Relaxed structures from a DFT study of these cases:
- a 2-atom Mo cluster on α-cristobalite SiO2(101) with 4.9 Cl per nm²
- a single Mo adatom on α-cristobalite SiO2(101) with 4.9 Cl per nm²
- a 3-atom Mo cluster on α-cristobalite SiO2(101) with 4.9 Cl per nm²
- a 4-atom Mo cluster on α-cristobalite SiO2(101) with 4.9 Cl per nm²
- a 5-atom Mo cluster on α-cristobalite SiO2(101) with 4.9 Cl per nm²
- a 6-atom Mo cluster on α-cristobalite SiO2(101) with 4.9 Cl per nm²

They can include metastable forms and reference structures, such as a clean host or a free molecule. Learned potentials proposed many of the starting structures, and made any amorphous part.

A slab (Cl8H8Mo5O56Si32), relaxed in r2SCAN+rVV10 with the first 40 atoms held:
109
Lattice="12.8567 0 0 -2.0524 12.6918 0 0 0 27.2" pbc="T T F"
H 7.08 2.814 2
H 3.353 5.987 2
H -0.375 9.16 2
H 8.755 12.333 2
H 1.73 0.184 2.474
H 10.859 3.357 2.474
H 7.132 6.53 2.474
H 3.405 9.703 2.474
O 5.86 1.102 3.332
O 2.133 4.275 3.332
O 11.262 7.448 3.332
O 7.535 10.621 3.332
Si 6.589 2.542 3.355
Si 2.862 5.715 3.355
Si -0.866 8.888 3.355
Si 8.264 12.061 3.355
Si 2.254 0.294 3.843
O 9.267 0.518 3.774
Si 11.383 3.467 3.843
O 5.539 3.691 3.774
Si 7.656 6.64 3.843
O 1.812 6.864 3.774
Si 3.929 9.813 3.843
O 10.941 10.037 3.774
O 0 2.816 3.898
O 9.129 5.989 3.898
O 5.402 9.162 3.898
O 1.675 12.335 3.898
Si 5.232 0.017 4.345
O 2.383 1.84 4.29
Si 1.505 3.19 4.345
O 11.512 5.013 4.29
Si 10.634 6.363 4.345
O 7.785 8.186 4.29
Si 6.907 9.536 4.345
O 4.058 11.359 4.29
O 7.806 2.578 4.414
O 4.078 5.75 4.414
O 0.351 8.923 4.414
O 9.48 12.096 4.414
Si 9.105 1.721 4.839
Si 1.648 8.065 4.842
Si 10.778 11.237 4.844
O 10.409 2.674 4.865
Si 5.376 4.888 4.856
O 6.679 5.846 4.866
O 2.952 9.02 4.865
O -0.776 12.195 4.865
O 5.261 0.651 5.833
O 1.512 3.839 5.822
O 10.684 7.019 5.824
O 6.918 10.156 5.84
O 8.908 1.121 6.319
O 1.451 7.455 6.321
O 10.586 10.626 6.322
O 5.201 4.285 6.351
Si 4.777 0.324 7.335
Si 1.048 3.544 7.333
O 9.506 5.226 7.256
Si 10.191 6.692 7.326
O 2.011 11.571 7.325
O 0.397 2.072 7.391
O 5.751 8.396 7.38
Si 6.448 9.852 7.355
O 11.089 0.611 7.737
Si 9.603 1.242 7.773
O 3.695 1.435 7.806
O 7.37 3.797 7.797
Si 5.884 4.41 7.82
O -0.015 4.646 7.825
O 3.594 6.934 7.785
Si 2.118 7.588 7.786
O 9.12 7.798 7.814
O -0.127 10.1 7.792
Si -1.606 10.751 7.79
O 5.379 10.963 7.84
O 9.744 2.788 8.218
O 2.264 9.135 8.221
O -1.456 12.3 8.222
O 6.031 0.384 8.347
Si 12.559 0.943 8.31
O 2.355 3.651 8.282
Si 8.874 4.136 8.269
O 5.96 5.951 8.272
Si 5.07 7.29 8.334
O 7.717 9.923 8.348
Si 1.361 10.463 8.301
O 11.43 6.748 8.36
O 8.688 0.396 8.782
Si 3.553 2.709 8.777
O 4.955 3.53 8.838
O 1.174 6.805 8.825
Si 8.981 9.047 8.838
O 10.312 9.955 8.823
Si 5.275 12.246 8.823
Si -0.151 5.893 8.851
Cl 8.971 5.005 10.108
Cl 12.455 1.573 10.227
Cl 4.973 7.973 10.235
Cl 1.328 11.162 10.199
Cl 3.233 2.186 10.72
Cl -0.384 5.252 10.745
Cl 8.684 8.428 10.731
Cl 5.058 11.581 10.746
Mo 5.669 3.061 11.19
Mo 7.097 1.421 11.911
Mo 8.36 3.283 12.158
Mo 6.262 4.867 12.459
Mo 6.738 3.171 13.818

A slab (Cl8H8Mo5O56Si32), relaxed in r2SCAN+rVV10 with the first 40 atoms held:
109
Lattice="12.8567 0 0 -2.0524 12.6918 0 0 0 27.2" pbc="T T F"
H 7.08 2.814 2
H 3.353 5.987 2
H -0.375 9.16 2
H 8.755 12.333 2
H 1.73 0.184 2.474
H 10.859 3.357 2.474
H 7.132 6.53 2.474
H 3.405 9.703 2.474
O 5.86 1.102 3.332
O 2.133 4.275 3.332
O 11.262 7.448 3.332
O 7.535 10.621 3.332
Si 6.589 2.542 3.355
Si 2.862 5.715 3.355
Si -0.866 8.888 3.355
Si 8.264 12.061 3.355
Si 2.254 0.294 3.843
O 9.267 0.518 3.774
Si 11.383 3.467 3.843
O 5.539 3.691 3.774
Si 7.656 6.64 3.843
O 1.812 6.864 3.774
Si 3.929 9.813 3.843
O 10.941 10.037 3.774
O 0 2.816 3.898
O 9.129 5.989 3.898
O 5.402 9.162 3.898
O 1.675 12.335 3.898
Si 5.232 0.017 4.345
O 2.383 1.84 4.29
Si 1.505 3.19 4.345
O 11.512 5.013 4.29
Si 10.634 6.363 4.345
O 7.785 8.186 4.29
Si 6.907 9.536 4.345
O 4.058 11.359 4.29
O 7.806 2.578 4.414
O 4.078 5.75 4.414
O 0.351 8.923 4.414
O 9.48 12.096 4.414
Si 9.104 1.72 4.849
Si 5.376 4.903 4.831
Si 1.646 8.061 4.844
Si 10.776 11.236 4.846
O 10.407 2.678 4.868
O 6.691 5.836 4.862
O 2.944 9.023 4.863
O -0.777 12.193 4.865
O 5.27 0.658 5.836
O 1.553 3.826 5.832
O 6.99 10.156 5.827
O 10.664 6.947 5.855
O 5.156 4.304 6.307
O 1.427 7.451 6.327
O 10.578 10.639 6.332
O 8.921 1.151 6.351
Si 4.791 0.312 7.337
Si 6.523 9.795 7.334
O 2.007 11.571 7.285
O 0.353 2.126 7.393
Si 1.122 3.539 7.354
Si 10.328 6.756 7.417
O 5.936 8.32 7.399
O 3.765 7.038 7.487
O 7.42 3.914 7.596
Si 5.892 4.455 7.726
O 9.701 5.287 7.669
Si 2.298 7.609 7.688
O 5.424 10.928 7.727
O 11.062 0.652 7.831
Si 9.557 1.242 7.834
O -0.127 10.122 7.764
Si -1.591 10.8 7.787
O 3.72 1.401 7.867
O 0.109 4.691 7.86
O 9.272 7.873 7.88
O 2.285 9.152 8.156
O -1.438 12.359 8.181
Si 12.561 0.984 8.325
O 2.415 3.579 8.327
O 5.961 5.936 8.331
O 11.69 6.915 8.293
O 7.788 9.993 8.337
Si 1.368 10.46 8.259
O 6.041 0.318 8.361
O 9.645 2.776 8.358
Si 8.811 4.148 8.358
Si 5.073 7.394 8.524
O 5.104 3.452 8.726
O 8.627 0.384 8.831
Si 3.684 2.714 8.803
Si 0.028 5.977 8.821
Si 5.271 12.125 8.783
O 1.468 6.754 8.852
Si 9.035 9.131 8.872
O 10.352 10.06 8.884
Cl 1.332 11.12 10.173
Cl 12.544 1.611 10.252
Cl 8.394 4.683 10.324
Cl 4.999 11.322 10.633
Mo 3.006 6.489 10.702
Cl 3.408 2.106 10.758
Cl -0.275 5.457 10.756
Mo 5.817 5.837 10.837
Cl 8.714 8.481 10.753
Mo 4.579 8.129 10.868
Mo 3.972 4.647 11.724
Mo 5.058 6.656 12.75
Cl 4.51 9.124 13.153

A slab (Cl8H8Mo5O56Si32), relaxed in PBEsol with the first 40 atoms held:
109
Lattice="12.8567 0 0 -2.0524 12.6918 0 0 0 27.2" pbc="T T F"
H 7.08 2.814 2
H 3.353 5.987 2
H -0.375 9.16 2
H 8.755 12.333 2
H 1.73 0.184 2.474
H 10.859 3.357 2.474
H 7.132 6.53 2.474
H 3.405 9.703 2.474
O 5.86 1.102 3.332
O 2.133 4.275 3.332
O 11.262 7.448 3.332
O 7.535 10.621 3.332
Si 6.589 2.542 3.355
Si 2.862 5.715 3.355
Si -0.866 8.888 3.355
Si 8.264 12.061 3.355
Si 2.254 0.294 3.843
O 9.267 0.518 3.774
Si 11.383 3.467 3.843
O 5.539 3.691 3.774
Si 7.656 6.64 3.843
O 1.812 6.864 3.774
Si 3.929 9.813 3.843
O 10.941 10.037 3.774
O 0 2.816 3.898
O 9.129 5.989 3.898
O 5.402 9.162 3.898
O 1.675 12.335 3.898
Si 5.232 0.017 4.345
O 2.383 1.84 4.29
Si 1.505 3.19 4.345
O 11.512 5.013 4.29
Si 10.634 6.363 4.345
O 7.785 8.186 4.29
Si 6.907 9.536 4.345
O 4.058 11.359 4.29
O 7.806 2.578 4.414
O 4.078 5.75 4.414
O 0.351 8.923 4.414
O 9.48 12.096 4.414
Si 9.105 1.714 4.868
O 10.412 2.674 4.883
Si 5.379 4.891 4.855
O 6.685 5.85 4.882
Si 1.652 8.063 4.855
O 2.958 9.023 4.882
Si 10.783 11.239 4.855
O -0.766 12.194 4.882
O 5.254 0.652 5.84
O 1.548 3.837 5.838
O 10.64 6.987 5.85
O 6.94 10.169 5.839
O 5.182 4.287 6.345
O 1.453 7.458 6.344
O 8.915 1.125 6.375
O 10.59 10.65 6.352
O 0.367 2.062 7.319
Si 6.442 9.864 7.347
Si 4.771 0.381 7.36
Si 1.053 3.53 7.352
O 9.462 5.245 7.414
Si 10.174 6.698 7.377
O 5.712 8.424 7.369
O 2.043 11.606 7.424
O 11.088 0.62 7.81
Si 9.608 1.264 7.847
O 3.709 1.506 7.821
O 7.32 3.76 7.835
Si 5.845 4.432 7.821
O -0.018 4.652 7.824
O 3.595 6.92 7.829
Si 2.118 7.591 7.82
O -0.103 10.126 7.814
Si -1.583 10.785 7.82
O 5.374 11.008 7.789
O 9.103 7.818 7.864
Si 12.578 0.978 8.344
O 9.71 2.806 8.307
O 6.007 5.984 8.256
O 2.287 9.143 8.257
O -1.433 12.328 8.29
O 6.055 0.49 8.355
O 2.296 3.612 8.392
Si 8.797 4.139 8.39
O 11.442 6.784 8.378
Si 5.079 7.303 8.353
O 7.695 9.94 8.368
Si 1.378 10.475 8.373
Si 5.229 12.245 8.818
O 8.671 0.422 8.904
Si 3.57 2.738 8.875
O 4.899 3.659 8.877
Si -0.154 5.89 8.872
O 1.179 6.808 8.873
Si 8.983 9.096 8.86
O 10.348 9.956 8.857
Cl -0.254 1.879 10.184
Cl 8.712 4.809 10.295
Cl 5.043 7.972 10.263
Cl 1.319 11.09 10.298
Cl 3.315 2.074 10.762
Cl -0.462 5.266 10.762
Cl 8.725 8.512 10.818
Cl 5.045 11.663 10.778
Mo 7.379 12.568 11.181
Mo 9.024 11.023 11.582
Mo 11.872 0.75 12.45
Mo 9.802 1.456 12.826
Mo 8.584 11.85 13.598

A slab (Cl8H8Mo5O56Si32), relaxed in rev-vdW-DF2 with the first 40 atoms held:
109
Lattice="12.8567 0 0 -2.0524 12.6918 0 0 0 27.2" pbc="T T F"
H 7.08 2.814 2
H 3.353 5.987 2
H -0.375 9.16 2
H 8.755 12.333 2
H 1.73 0.184 2.474
H 10.859 3.357 2.474
H 7.132 6.53 2.474
H 3.405 9.703 2.474
O 5.86 1.102 3.332
O 2.133 4.275 3.332
O 11.262 7.448 3.332
O 7.535 10.621 3.332
Si 6.589 2.542 3.355
Si 2.862 5.715 3.355
Si -0.866 8.888 3.355
Si 8.264 12.061 3.355
Si 2.254 0.294 3.843
O 9.267 0.518 3.774
Si 11.383 3.467 3.843
O 5.539 3.691 3.774
Si 7.656 6.64 3.843
O 1.812 6.864 3.774
Si 3.929 9.813 3.843
O 10.941 10.037 3.774
O 0 2.816 3.898
O 9.129 5.989 3.898
O 5.402 9.162 3.898
O 1.675 12.335 3.898
Si 5.232 0.017 4.345
O 2.383 1.84 4.29
Si 1.505 3.19 4.345
O 11.512 5.013 4.29
Si 10.634 6.363 4.345
O 7.785 8.186 4.29
Si 6.907 9.536 4.345
O 4.058 11.359 4.29
O 7.806 2.578 4.414
O 4.078 5.75 4.414
O 0.351 8.923 4.414
O 9.48 12.096 4.414
Si 9.104 1.712 4.874
O 10.415 2.673 4.894
Si 5.377 4.887 4.861
O 6.687 5.849 4.892
Si 1.65 8.06 4.862
O 2.96 9.022 4.892
Si 10.78 11.236 4.86
O -0.765 12.193 4.892
O 5.25 0.663 5.84
O 1.549 3.853 5.836
O 10.646 6.998 5.848
O 6.946 10.178 5.84
O 5.17 4.264 6.344
O 1.443 7.438 6.346
O 8.906 1.104 6.377
O 10.574 10.632 6.352
O 0.354 2.061 7.289
Si 1.038 3.538 7.346
Si 6.43 9.869 7.344
Si 4.753 0.385 7.357
O 9.459 5.237 7.395
Si 10.16 6.701 7.37
O 5.705 8.42 7.355
O 2.031 11.602 7.412
O 11.087 0.583 7.814
Si 9.607 1.242 7.849
O 3.681 1.509 7.817
O 7.323 3.724 7.822
Si 5.849 4.409 7.816
O -0.046 4.654 7.821
O 3.598 6.888 7.821
Si 2.122 7.57 7.819
O 9.074 7.82 7.843
O -0.106 10.09 7.8
Si -1.585 10.763 7.818
O 5.35 11.012 7.775
O 6.028 5.97 8.232
O 2.302 9.13 8.242
Si 12.586 0.966 8.321
O 9.73 2.792 8.296
Si 5.087 7.285 8.338
O -1.417 12.315 8.271
O 6.033 0.498 8.363
O 2.272 3.617 8.403
Si 8.803 4.12 8.373
O 11.421 6.794 8.387
O 7.672 9.948 8.387
Si 1.377 10.456 8.358
Si 5.21 12.246 8.817
O 8.66 0.413 8.912
Si 3.552 2.74 8.881
O 4.89 3.655 8.88
Si -0.174 5.893 8.879
O 1.173 6.798 8.878
Si 8.964 9.087 8.86
O 10.331 9.954 8.861
Cl -0.24 1.867 10.165
Cl 8.7 4.799 10.284
Cl 5.048 7.949 10.259
Cl 1.295 11.069 10.293
Cl 3.308 2.061 10.774
Cl -0.485 5.262 10.775
Cl 8.721 8.463 10.811
Cl 4.996 11.627 10.771
Mo 7.365 12.568 11.266
Mo 9.02 11.032 11.703
Mo 11.85 0.777 12.555
Mo 9.766 1.497 12.893
Mo 8.557 11.882 13.723

A slab (Cl8H8Mo6O56Si32), relaxed in r2SCAN+rVV10 with the first 40 atoms held:
110
Lattice="12.8567 0 0 -2.0524 12.6918 0 0 0 27.2" pbc="T T F"
H 7.08 2.814 2
H 3.353 5.987 2
H -0.375 9.16 2
H 8.755 12.333 2
H 1.73 0.184 2.474
H 10.859 3.357 2.474
H 7.132 6.53 2.474
H 3.405 9.703 2.474
O 5.86 1.102 3.332
O 2.133 4.275 3.332
O 11.262 7.448 3.332
O 7.535 10.621 3.332
Si 6.589 2.542 3.355
Si 2.862 5.715 3.355
Si -0.866 8.888 3.355
Si 8.264 12.061 3.355
Si 2.254 0.294 3.843
O 9.267 0.518 3.774
Si 11.383 3.467 3.843
O 5.539 3.691 3.774
Si 7.656 6.64 3.843
O 1.812 6.864 3.774
Si 3.929 9.813 3.843
O 10.941 10.037 3.774
O 0 2.816 3.898
O 9.129 5.989 3.898
O 5.402 9.162 3.898
O 1.675 12.335 3.898
Si 5.232 0.017 4.345
O 2.383 1.84 4.29
Si 1.505 3.19 4.345
O 11.512 5.013 4.29
Si 10.634 6.363 4.345
O 7.785 8.186 4.29
Si 6.907 9.536 4.345
O 4.058 11.359 4.29
O 7.806 2.578 4.414
O 4.078 5.75 4.414
O 0.351 8.923 4.414
O 9.48 12.096 4.414
Si 9.107 1.72 4.848
Si 5.371 4.896 4.823
Si 1.652 8.067 4.842
Si 10.779 11.237 4.846
O 10.404 2.685 4.866
O 6.679 5.848 4.867
O 2.957 9.019 4.866
O -0.777 12.193 4.865
O 5.231 0.681 5.823
O 1.565 3.843 5.81
O 6.931 10.131 5.849
O 10.669 6.915 5.873
O 8.971 1.115 6.338
O 5.111 4.285 6.28
O 1.473 7.488 6.34
O 10.596 10.619 6.327
O 2.051 11.628 7.349
Si 4.755 0.427 7.359
O 0.422 2.161 7.444
Si 1.188 3.582 7.351
Si 10.263 6.744 7.424
Si 6.512 9.881 7.387
O 7.416 3.832 7.473
O 5.9 8.392 7.529
Si 5.889 4.343 7.676
O 9.558 5.324 7.691
O 3.675 7.017 7.735
Si 9.622 1.25 7.815
O 0.102 4.728 7.76
Si 2.197 7.66 7.776
O 9.243 7.927 7.811
O -0.081 10.122 7.76
Si -1.548 10.796 7.77
O 5.42 10.977 7.829
O 11.131 0.674 7.851
O 3.683 1.484 7.899
O -1.381 12.355 8.133
O 5.991 5.877 8.214
O 2.314 9.198 8.229
O 6.082 0.446 8.296
Si 12.643 0.989 8.334
O 9.706 2.802 8.274
O 2.476 3.721 8.295
Si 8.756 4.093 8.319
Si 5.147 7.23 8.341
O 7.805 10.035 8.345
Si 1.392 10.522 8.3
O 11.562 6.844 8.396
O 5.162 3.365 8.702
O 8.679 0.428 8.824
Si -0.019 5.946 8.794
Si 9.059 9.156 8.846
Si 5.262 12.253 8.819
O 1.312 6.845 8.854
O 10.385 10.066 8.874
Si 3.621 2.695 9.094
Cl 1.28 11.187 10.214
Cl -0.169 1.502 10.301
Cl 8.179 4.435 10.276
Cl 4.992 7.838 10.314
Cl -0.121 5.162 10.695
Cl 8.725 8.443 10.705
Cl 4.937 11.632 10.711
Mo 2.522 4.448 10.842
Mo 5.342 3.807 10.988
Mo 3.148 2.273 11.489
Mo 4.473 5.621 11.953
Mo 4.779 3.001 13.161
Mo 2.939 4.361 13.29
Cl 3.719 0.703 13.408

A slab (Cl8H8Mo6O56Si32), relaxed in r2SCAN+rVV10 with the first 40 atoms held:
110
Lattice="12.8567 0 0 -2.0524 12.6918 0 0 0 27.2" pbc="T T F"
H 7.08 2.814 2
H 3.353 5.987 2
H -0.375 9.16 2
H 8.755 12.333 2
H 1.73 0.184 2.474
H 10.859 3.357 2.474
H 7.132 6.53 2.474
H 3.405 9.703 2.474
O 5.86 1.102 3.332
O 2.133 4.275 3.332
O 11.262 7.448 3.332
O 7.535 10.621 3.332
Si 6.589 2.542 3.355
Si 2.862 5.715 3.355
Si -0.866 8.888 3.355
Si 8.264 12.061 3.355
Si 2.254 0.294 3.843
O 9.267 0.518 3.774
Si 11.383 3.467 3.843
O 5.539 3.691 3.774
Si 7.656 6.64 3.843
O 1.812 6.864 3.774
Si 3.929 9.813 3.843
O 10.941 10.037 3.774
O 0 2.816 3.898
O 9.129 5.989 3.898
O 5.402 9.162 3.898
O 1.675 12.335 3.898
Si 5.232 0.017 4.345
O 2.383 1.84 4.29
Si 1.505 3.19 4.345
O 11.512 5.013 4.29
Si 10.634 6.363 4.345
O 7.785 8.186 4.29
Si 6.907 9.536 4.345
O 4.058 11.359 4.29
O 7.806 2.578 4.414
O 4.078 5.75 4.414
O 0.351 8.923 4.414
O 9.48 12.096 4.414
Si 9.106 1.718 4.847
Si 5.376 4.892 4.842
Si 1.649 8.064 4.843
Si 10.778 11.238 4.844
O 10.407 2.676 4.865
O 6.679 5.848 4.865
O 2.952 9.021 4.866
O -0.774 12.192 4.866
O 5.259 0.642 5.837
O 1.544 3.837 5.829
O 10.653 6.986 5.837
O 6.934 10.165 5.834
O 8.933 1.111 6.331
O 5.174 4.281 6.318
O 1.45 7.456 6.322
O 10.569 10.642 6.327
Si 4.743 0.369 7.34
O 0.309 2.095 7.294
Si 1.033 3.546 7.331
Si 6.43 9.884 7.34
O 9.419 5.29 7.398
Si 10.156 6.725 7.35
O 5.696 8.449 7.365
O 1.977 11.616 7.367
Si 9.56 1.277 7.815
O 3.701 1.518 7.779
O 7.304 3.771 7.798
Si 5.832 4.434 7.786
O -0.022 4.676 7.795
O 3.582 6.943 7.805
Si 2.107 7.603 7.792
O 9.111 7.875 7.785
O -0.141 10.119 7.777
Si -1.615 10.773 7.792
O 5.383 11.035 7.775
O 11.039 0.624 7.869
O 9.71 2.832 8.208
O 5.985 5.989 8.192
O 2.254 9.157 8.205
O -1.47 12.332 8.206
Si 12.553 0.975 8.275
Si 8.783 4.143 8.333
Si 5.069 7.308 8.318
Si 1.339 10.477 8.314
O 5.984 0.427 8.373
O 2.264 3.583 8.374
O 11.413 6.782 8.359
O 7.675 9.946 8.362
O 8.571 0.516 8.829
Si 3.56 2.737 8.837
O 4.87 3.672 8.824
Si -0.171 5.912 8.836
O 1.155 6.826 8.829
Si 8.964 9.109 8.825
O 10.311 9.976 8.831
Si 5.226 12.267 8.802
Cl -0.166 1.804 10.16
Cl 5.031 7.937 10.236
Cl 1.252 11.108 10.23
Cl 8.701 4.737 10.261
Cl 3.331 2.058 10.717
Cl -0.458 5.264 10.719
Cl 8.678 8.259 10.674
Cl 4.861 11.525 10.683
Mo 11.491 0.195 11.771
Mo 8.666 10.369 12.246
Mo 7.035 11.829 12.172
Mo 10.185 0.878 13.552
Mo 10.201 11.723 13.64
Mo 8.128 11.529 14.608

A slab (Cl8H8Mo6O56Si32), relaxed in r2SCAN+rVV10 with the first 40 atoms held:
110
Lattice="12.8567 0 0 -2.0524 12.6918 0 0 0 27.2" pbc="T T F"
H 7.08 2.814 2
H 3.353 5.987 2
H -0.375 9.16 2
H 8.755 12.333 2
H 1.73 0.184 2.474
H 10.859 3.357 2.474
H 7.132 6.53 2.474
H 3.405 9.703 2.474
O 5.86 1.102 3.332
O 2.133 4.275 3.332
O 11.262 7.448 3.332
O 7.535 10.621 3.332
Si 6.589 2.542 3.355
Si 2.862 5.715 3.355
Si -0.866 8.888 3.355
Si 8.264 12.061 3.355
Si 2.254 0.294 3.843
O 9.267 0.518 3.774
Si 11.383 3.467 3.843
O 5.539 3.691 3.774
Si 7.656 6.64 3.843
O 1.812 6.864 3.774
Si 3.929 9.813 3.843
O 10.941 10.037 3.774
O 0 2.816 3.898
O 9.129 5.989 3.898
O 5.402 9.162 3.898
O 1.675 12.335 3.898
Si 5.232 0.017 4.345
O 2.383 1.84 4.29
Si 1.505 3.19 4.345
O 11.512 5.013 4.29
Si 10.634 6.363 4.345
O 7.785 8.186 4.29
Si 6.907 9.536 4.345
O 4.058 11.359 4.29
O 7.806 2.578 4.414
O 4.078 5.75 4.414
O 0.351 8.923 4.414
O 9.48 12.096 4.414
Si 9.105 1.718 4.849
Si 5.376 4.892 4.843
Si 1.644 8.069 4.819
Si 10.78 11.239 4.839
O 10.406 2.674 4.865
O 6.675 5.855 4.867
O 2.952 9.021 4.867
O -0.771 12.19 4.866
O 5.268 0.623 5.845
O 1.482 3.85 5.832
O 10.724 7.004 5.819
O 6.959 10.098 5.868
O 8.931 1.104 6.333
O 5.199 4.273 6.32
O 1.392 7.452 6.277
O 10.602 10.626 6.323
Si 4.874 0.303 7.375
O 0.448 2.059 7.363
Si 1.077 3.556 7.386
O 9.643 5.235 7.387
Si 10.374 6.676 7.358
O 3.727 6.992 7.434
Si 6.583 9.851 7.417
O 2.222 11.493 7.439
O 5.926 8.396 7.607
O 11.135 0.598 7.72
O 7.432 3.807 7.673
Si 2.199 7.486 7.654
O -0.024 10.143 7.681
Si -1.51 10.775 7.747
Si 9.655 1.241 7.778
Si 5.918 4.354 7.765
O 9.267 7.787 7.812
O 3.763 1.347 7.886
O 5.524 10.973 7.871
O 0.024 4.571 8.037
O 9.775 2.782 8.221
O 2.289 9.011 8.226
O -1.393 12.307 8.203
O 6.171 0.427 8.327
Si 12.61 0.952 8.292
O 2.451 3.576 8.256
Si 8.899 4.129 8.285
O 5.979 5.891 8.275
O 11.658 6.805 8.316
Si 5.081 7.213 8.267
Si 1.445 10.37 8.281
O 7.885 9.939 8.383
O 1.503 6.495 8.691
Si 3.646 2.668 8.819
O 5.043 3.479 8.791
Si 9.154 9.041 8.802
O 10.491 9.933 8.827
O 8.759 0.434 8.852
Si 5.365 12.244 8.857
Si -0.032 5.84 9.168
Cl 12.492 1.561 10.207
Cl 8.706 4.772 10.186
Cl 4.534 7.643 10.22
Cl 1.288 11.108 10.222
Cl 3.3 2.134 10.735
Cl 9.056 8.323 10.727
Cl 5.016 11.603 10.74
Mo -1.121 7.628 10.826
Mo 1.751 7.155 10.882
Mo -0.471 5.57 11.646
Mo 0.786 8.962 11.78
Cl 11.176 3.742 12.446
Mo 1.345 6.534 13.103
Mo -0.587 7.733 13.292

A slab (Cl8H8Mo6O56Si32), relaxed in PBEsol with the first 40 atoms held:
110
Lattice="12.8567 0 0 -2.0524 12.6918 0 0 0 27.2" pbc="T T F"
H 7.08 2.814 2
H 3.353 5.987 2
H -0.375 9.16 2
H 8.755 12.333 2
H 1.73 0.184 2.474
H 10.859 3.357 2.474
H 7.132 6.53 2.474
H 3.405 9.703 2.474
O 5.86 1.102 3.332
O 2.133 4.275 3.332
O 11.262 7.448 3.332
O 7.535 10.621 3.332
Si 6.589 2.542 3.355
Si 2.862 5.715 3.355
Si -0.866 8.888 3.355
Si 8.264 12.061 3.355
Si 2.254 0.294 3.843
O 9.267 0.518 3.774
Si 11.383 3.467 3.843
O 5.539 3.691 3.774
Si 7.656 6.64 3.843
O 1.812 6.864 3.774
Si 3.929 9.813 3.843
O 10.941 10.037 3.774
O 0 2.816 3.898
O 9.129 5.989 3.898
O 5.402 9.162 3.898
O 1.675 12.335 3.898
Si 5.232 0.017 4.345
O 2.383 1.84 4.29
Si 1.505 3.19 4.345
O 11.512 5.013 4.29
Si 10.634 6.363 4.345
O 7.785 8.186 4.29
Si 6.907 9.536 4.345
O 4.058 11.359 4.29
O 7.806 2.578 4.414
O 4.078 5.75 4.414
O 0.351 8.923 4.414
O 9.48 12.096 4.414
Si 9.108 1.718 4.858
O 10.414 2.678 4.882
Si 5.379 4.891 4.854
O 6.686 5.849 4.882
Si 1.652 8.064 4.856
O 2.959 9.022 4.882
Si 10.78 11.236 4.857
O -0.769 12.195 4.882
O 1.54 3.82 5.845
O 10.647 6.984 5.849
O 6.935 10.159 5.846
O 5.263 0.636 5.85
O 5.175 4.287 6.342
O 1.45 7.461 6.345
O 8.932 1.116 6.353
O 10.572 10.644 6.351
Si 4.747 0.37 7.364
O 0.303 2.098 7.367
Si 1.035 3.548 7.36
O 9.412 5.3 7.436
Si 10.153 6.738 7.374
O 5.692 8.451 7.407
Si 6.433 9.887 7.36
O 1.971 11.617 7.398
Si 9.561 1.287 7.844
O 3.7 1.527 7.795
O 7.307 3.761 7.838
Si 5.834 4.44 7.818
O -0.023 4.691 7.807
O 3.582 6.93 7.84
Si 2.11 7.609 7.822
O 9.106 7.893 7.816
O -0.137 10.106 7.819
Si -1.612 10.774 7.825
O 5.38 11.047 7.784
O 11.036 0.612 7.909
O 6 5.995 8.242
Si 12.548 0.97 8.348
O 9.728 2.843 8.252
O 2.274 9.163 8.251
O -1.455 12.333 8.255
O 5.981 0.434 8.416
O 2.269 3.607 8.408
Si 8.784 4.151 8.384
O 11.414 6.803 8.39
Si 5.067 7.31 8.371
O 7.674 9.973 8.394
Si 1.342 10.481 8.364
Si 5.23 12.267 8.836
O 8.57 0.533 8.875
Si 3.561 2.741 8.869
O 4.878 3.678 8.872
Si -0.171 5.919 8.865
O 1.158 6.839 8.877
Si 8.959 9.124 8.876
O 10.321 9.98 8.884
Cl -0.187 1.753 10.266
Cl 8.705 4.733 10.318
Cl 5.02 7.924 10.297
Cl 1.268 11.106 10.285
Cl -0.461 5.257 10.748
Cl 8.644 8.232 10.712
Cl 4.871 11.496 10.717
Cl 3.317 2.06 10.75
Mo 11.457 0.121 11.761
Mo 8.623 10.295 12.245
Mo 7 11.764 12.176
Mo 10.165 0.802 13.547
Mo 10.164 11.643 13.626
Mo 8.101 11.462 14.605
